Relaxed point defects in Pt5InSi (P4/mmm)

Each is one defect in a periodic cell, named by the atoms that it adds and removes. Nearby atoms may have rearranged, and its site needn't be the most stable one. Unless it was free, the lattice is the bulk crystal's, which may come from another functional.

One Pt vacancy (In8Pt39Si8), relaxed in r2SCAN:
55
Lattice="0 -7.9201 7.0934 -7.9201 0 7.0934 -15.8403 -15.8403 14.1868" pbc="T T T"
Si -3.96 -3.96 3.547
Si 0 -3.96 3.547
Si -3.96 0 3.547
Pt -1.98 -3.967 4.995
Pt -3.967 -1.98 4.995
Pt -7.92 -7.92 7.093
Pt -3.946 -7.92 7.093
In -1.911 -6.009 7.093
In -5.936 -5.936 7.093
Pt -3.96 -3.96 7.093
Pt -7.92 -3.946 7.093
In -6.009 -1.911 7.093
Pt -7.92 -9.898 9.195
Pt -3.953 -9.9 9.192
Pt -9.898 -7.92 9.195
Pt -5.942 -7.92 9.195
Pt -7.92 -5.942 9.195
Pt -9.9 -3.953 9.192
Si -11.88 -11.88 10.64
Si -7.92 -11.88 10.64
Si -11.88 -7.92 10.64
Si -7.92 -7.92 10.669
Pt -9.9 -11.873 12.088
Pt -5.94 -11.873 12.088
Pt -11.873 -9.9 12.088
Pt -7.92 -9.9 12.099
Pt -9.9 -7.92 12.099
Pt -5.94 -7.92 12.099
Pt -11.873 -5.94 12.088
Pt -7.92 -5.94 12.099
Pt -11.894 -15.84 14.187
In -13.929 -13.929 14.187
In -9.905 -13.856 14.187
Pt -15.84 -11.894 14.187
Pt -11.88 -11.88 14.187
In -13.856 -9.905 14.187
In -9.831 -9.831 14.187
Pt -15.84 -17.82 16.275
Pt -11.887 -17.82 16.285
Pt -17.82 -15.84 16.275
Pt -13.86 -15.84 16.275
Pt -15.84 -13.86 16.275
Pt -11.887 -13.861 16.285
Pt -17.82 -11.887 16.285
Pt -13.861 -11.887 16.285
Si -15.84 -15.84 17.705
Pt -13.861 -19.807 19.181
Pt -15.84 -17.818 19.179
Pt -17.818 -15.84 19.179
Pt -13.862 -15.84 19.179
Pt -19.807 -13.861 19.181
Pt -15.84 -13.862 19.179
In -17.825 -17.825 21.28
Pt -19.793 -21.781 23.379
Pt -21.781 -19.793 23.379
